Relaxed structures from a DFT study of Mo (Im-3m); in uniaxial strain normal to (111)

They can include metastable forms, forms that only their symmetry keeps from distorting, and reference structures, such as a clean host or a free molecule. Many lattices were held, and may come from another functional.

The crystal (Mo), relaxed in r2SCAN with its uniaxial tensile strain held at 1.2% and no other strain:
{"group": "R-3m", "cell": {"a": 4.457, "c": 2.762}, "sites": [["Mo", "3a", 0, 0, 0]]}

The crystal (Mo), relaxed in r2SCAN with its uniaxial tensile strain held at 3% and no other strain:
{"group": "R-3m", "cell": {"a": 4.457, "c": 2.811}, "sites": [["Mo", "3a", 0, 0, 0]]}

The crystal (Mo), relaxed in r2SCAN with its uniaxial tensile strain held at 6% and no other strain:
{"group": "R-3m", "cell": {"a": 4.457, "c": 2.893}, "sites": [["Mo", "3a", 0, 0, 0]]}

The crystal (Mo), relaxed in r2SCAN with its uniaxial tensile strain held at 9% and no other strain:
{"group": "R-3m", "cell": {"a": 4.457, "c": 2.975}, "sites": [["Mo", "3a", 0, 0, 0]]}

The crystal (Mo), relaxed in r2SCAN with its uniaxial tensile strain held at 12% and no other strain:
{"group": "R-3m", "cell": {"a": 4.457, "c": 3.057}, "sites": [["Mo", "3a", 0, 0, 0]]}

The crystal (Mo), relaxed in r2SCAN with its uniaxial tensile strain held at 15% and no other strain:
{"group": "R-3m", "cell": {"a": 4.457, "c": 3.139}, "sites": [["Mo", "3a", 0, 0, 0]]}

The crystal (Mo), relaxed in r2SCAN with its uniaxial tensile strain held at 18% and no other strain:
{"group": "R-3m", "cell": {"a": 4.457, "c": 3.22}, "sites": [["Mo", "3a", 0, 0, 0]]}

The crystal (Mo), relaxed in r2SCAN with its uniaxial tensile strain held at 21% and no other strain:
{"group": "R-3m", "cell": {"a": 4.457, "c": 3.302}, "sites": [["Mo", "3a", 0, 0, 0]]}

The crystal (Mo), relaxed in r2SCAN with its uniaxial tensile strain held at 24% and no other strain:
{"group": "R-3m", "cell": {"a": 4.457, "c": 3.384}, "sites": [["Mo", "3a", 0, 0, 0]]}

The crystal (Mo), relaxed in r2SCAN with its uniaxial tensile strain held at 27% and no other strain:
{"group": "R-3m", "cell": {"a": 4.457, "c": 3.466}, "sites": [["Mo", "3a", 0, 0, 0]]}

The crystal (Mo), relaxed in r2SCAN with its uniaxial tensile strain held at 30% and no other strain:
{"group": "R-3m", "cell": {"a": 4.457, "c": 3.548}, "sites": [["Mo", "3a", 0, 0, 0]]}

The crystal (Mo), relaxed in r2SCAN with its uniaxial tensile strain held at 33% and no other strain:
{"group": "R-3m", "cell": {"a": 4.457, "c": 3.63}, "sites": [["Mo", "3a", 0, 0, 0]]}

The crystal (Mo), relaxed in r2SCAN with its uniaxial tensile strain held at 36% and no other strain:
{"group": "R-3m", "cell": {"a": 4.457, "c": 3.712}, "sites": [["Mo", "3a", 0, 0, 0]]}

The crystal (Mo), relaxed in r2SCAN with its uniaxial tensile strain held at 39% and no other strain:
{"group": "R-3m", "cell": {"a": 4.457, "c": 3.794}, "sites": [["Mo", "3a", 0, 0, 0]]}

The crystal (Mo), relaxed in r2SCAN with its uniaxial tensile strain held at 42% and no other strain:
{"group": "R-3m", "cell": {"a": 4.457, "c": 3.875}, "sites": [["Mo", "3a", 0, 0, 0]]}

The crystal (Mo), relaxed in r2SCAN with its uniaxial tensile strain held at 45% and no other strain:
{"group": "R-3m", "cell": {"a": 4.457, "c": 3.957}, "sites": [["Mo", "3a", 0, 0, 0]]}

The crystal (Mo), relaxed in r2SCAN with its uniaxial tensile strain held at 48% and no other strain:
{"group": "R-3m", "cell": {"a": 4.457, "c": 4.039}, "sites": [["Mo", "3a", 0, 0, 0]]}

The crystal (Mo), relaxed in PBEsol with its uniaxial tensile strain held at 1.2% and no other strain:
{"group": "R-3m", "cell": {"a": 4.427, "c": 2.744}, "sites": [["Mo", "3a", 0, 0, 0]]}

The crystal (Mo), relaxed in PBEsol with its uniaxial tensile strain held at 3% and no other strain:
{"group": "R-3m", "cell": {"a": 4.427, "c": 2.792}, "sites": [["Mo", "3a", 0, 0, 0]]}

The crystal (Mo), relaxed in PBEsol with its uniaxial tensile strain held at 6% and no other strain:
{"group": "R-3m", "cell": {"a": 4.427, "c": 2.874}, "sites": [["Mo", "3a", 0, 0, 0]]}

The crystal (Mo), relaxed in PBEsol with its uniaxial tensile strain held at 9% and no other strain:
{"group": "R-3m", "cell": {"a": 4.427, "c": 2.955}, "sites": [["Mo", "3a", 0, 0, 0]]}

The crystal (Mo), relaxed in PBEsol with its uniaxial tensile strain held at 12% and no other strain:
{"group": "R-3m", "cell": {"a": 4.427, "c": 3.036}, "sites": [["Mo", "3a", 0, 0, 0]]}

The crystal (Mo), relaxed in PBEsol with its uniaxial tensile strain held at 15% and no other strain:
{"group": "R-3m", "cell": {"a": 4.427, "c": 3.118}, "sites": [["Mo", "3a", 0, 0, 0]]}

The crystal (Mo), relaxed in PBEsol with its uniaxial tensile strain held at 18% and no other strain:
{"group": "R-3m", "cell": {"a": 4.427, "c": 3.199}, "sites": [["Mo", "3a", 0, 0, 0]]}

The crystal (Mo), relaxed in PBEsol with its uniaxial tensile strain held at 21% and no other strain:
{"group": "R-3m", "cell": {"a": 4.427, "c": 3.28}, "sites": [["Mo", "3a", 0, 0, 0]]}

The crystal (Mo), relaxed in PBEsol with its uniaxial tensile strain held at 24% and no other strain:
{"group": "R-3m", "cell": {"a": 4.427, "c": 3.362}, "sites": [["Mo", "3a", 0, 0, 0]]}

The crystal (Mo), relaxed in PBEsol with its uniaxial tensile strain held at 27% and no other strain:
{"group": "R-3m", "cell": {"a": 4.427, "c": 3.443}, "sites": [["Mo", "3a", 0, 0, 0]]}

The crystal (Mo), relaxed in PBEsol with its uniaxial tensile strain held at 30% and no other strain:
{"group": "R-3m", "cell": {"a": 4.427, "c": 3.524}, "sites": [["Mo", "3a", 0, 0, 0]]}

The crystal (Mo), relaxed in PBEsol with its uniaxial tensile strain held at 33% and no other strain:
{"group": "R-3m", "cell": {"a": 4.427, "c": 3.606}, "sites": [["Mo", "3a", 0, 0, 0]]}

The crystal (Mo), relaxed in PBEsol with its uniaxial tensile strain held at 36% and no other strain:
{"group": "R-3m", "cell": {"a": 4.427, "c": 3.687}, "sites": [["Mo", "3a", 0, 0, 0]]}

The crystal (Mo), relaxed in PBEsol with its uniaxial tensile strain held at 39% and no other strain:
{"group": "R-3m", "cell": {"a": 4.427, "c": 3.768}, "sites": [["Mo", "3a", 0, 0, 0]]}

The crystal (Mo), relaxed in PBEsol with its uniaxial tensile strain held at 42% and no other strain:
{"group": "R-3m", "cell": {"a": 4.427, "c": 3.85}, "sites": [["Mo", "3a", 0, 0, 0]]}

The crystal (Mo), relaxed in PBEsol with its uniaxial tensile strain held at 45% and no other strain:
{"group": "R-3m", "cell": {"a": 4.427, "c": 3.931}, "sites": [["Mo", "3a", 0, 0, 0]]}

The crystal (Mo), relaxed in PBEsol with its uniaxial tensile strain held at 48% and no other strain:
{"group": "R-3m", "cell": {"a": 4.427, "c": 4.012}, "sites": [["Mo", "3a", 0, 0, 0]]}

The crystal (Mo), relaxed in PBEsol with its uniaxial tensile strain held at 51% and no other strain:
{"group": "R-3m", "cell": {"a": 4.427, "c": 4.094}, "sites": [["Mo", "3a", 0, 0, 0]]}

The crystal (Mo), relaxed in RPBE with its uniaxial tensile strain held at 1.2% and no other strain:
{"group": "R-3m", "cell": {"a": 4.491, "c": 2.783}, "sites": [["Mo", "3a", 0, 0, 0]]}

The crystal (Mo), relaxed in RPBE with its uniaxial tensile strain held at 3% and no other strain:
{"group": "R-3m", "cell": {"a": 4.491, "c": 2.833}, "sites": [["Mo", "3a", 0, 0, 0]]}

The crystal (Mo), relaxed in RPBE with its uniaxial tensile strain held at 6% and no other strain:
{"group": "R-3m", "cell": {"a": 4.491, "c": 2.915}, "sites": [["Mo", "3a", 0, 0, 0]]}

The crystal (Mo), relaxed in RPBE with its uniaxial tensile strain held at 9% and no other strain:
{"group": "R-3m", "cell": {"a": 4.491, "c": 2.998}, "sites": [["Mo", "3a", 0, 0, 0]]}

The crystal (Mo), relaxed in RPBE with its uniaxial tensile strain held at 12% and no other strain:
{"group": "R-3m", "cell": {"a": 4.491, "c": 3.08}, "sites": [["Mo", "3a", 0, 0, 0]]}

The crystal (Mo), relaxed in RPBE with its uniaxial tensile strain held at 15% and no other strain:
{"group": "R-3m", "cell": {"a": 4.491, "c": 3.163}, "sites": [["Mo", "3a", 0, 0, 0]]}

The crystal (Mo), relaxed in RPBE with its uniaxial tensile strain held at 18% and no other strain:
{"group": "R-3m", "cell": {"a": 4.491, "c": 3.245}, "sites": [["Mo", "3a", 0, 0, 0]]}

The crystal (Mo), relaxed in RPBE with its uniaxial tensile strain held at 21% and no other strain:
{"group": "R-3m", "cell": {"a": 4.491, "c": 3.328}, "sites": [["Mo", "3a", 0, 0, 0]]}

The crystal (Mo), relaxed in RPBE with its uniaxial tensile strain held at 24% and no other strain:
{"group": "R-3m", "cell": {"a": 4.491, "c": 3.41}, "sites": [["Mo", "3a", 0, 0, 0]]}

The crystal (Mo), relaxed in RPBE with its uniaxial tensile strain held at 27% and no other strain:
{"group": "R-3m", "cell": {"a": 4.491, "c": 3.493}, "sites": [["Mo", "3a", 0, 0, 0]]}

The crystal (Mo), relaxed in RPBE with its uniaxial tensile strain held at 30% and no other strain:
{"group": "R-3m", "cell": {"a": 4.491, "c": 3.575}, "sites": [["Mo", "3a", 0, 0, 0]]}

The crystal (Mo), relaxed in RPBE with its uniaxial tensile strain held at 33% and no other strain:
{"group": "R-3m", "cell": {"a": 4.491, "c": 3.658}, "sites": [["Mo", "3a", 0, 0, 0]]}

The crystal (Mo), relaxed in RPBE with its uniaxial tensile strain held at 36% and no other strain:
{"group": "R-3m", "cell": {"a": 4.491, "c": 3.74}, "sites": [["Mo", "3a", 0, 0, 0]]}

The crystal (Mo), relaxed in RPBE with its uniaxial tensile strain held at 39% and no other strain:
{"group": "R-3m", "cell": {"a": 4.491, "c": 3.823}, "sites": [["Mo", "3a", 0, 0, 0]]}

The crystal (Mo), relaxed in RPBE with its uniaxial tensile strain held at 42% and no other strain:
{"group": "R-3m", "cell": {"a": 4.491, "c": 3.905}, "sites": [["Mo", "3a", 0, 0, 0]]}

The crystal (Mo), relaxed in RPBE with its uniaxial tensile strain held at 45% and no other strain:
{"group": "R-3m", "cell": {"a": 4.491, "c": 3.988}, "sites": [["Mo", "3a", 0, 0, 0]]}

The crystal (Mo), relaxed in RPBE with its uniaxial tensile strain held at 48% and no other strain:
{"group": "R-3m", "cell": {"a": 4.491, "c": 4.07}, "sites": [["Mo", "3a", 0, 0, 0]]}
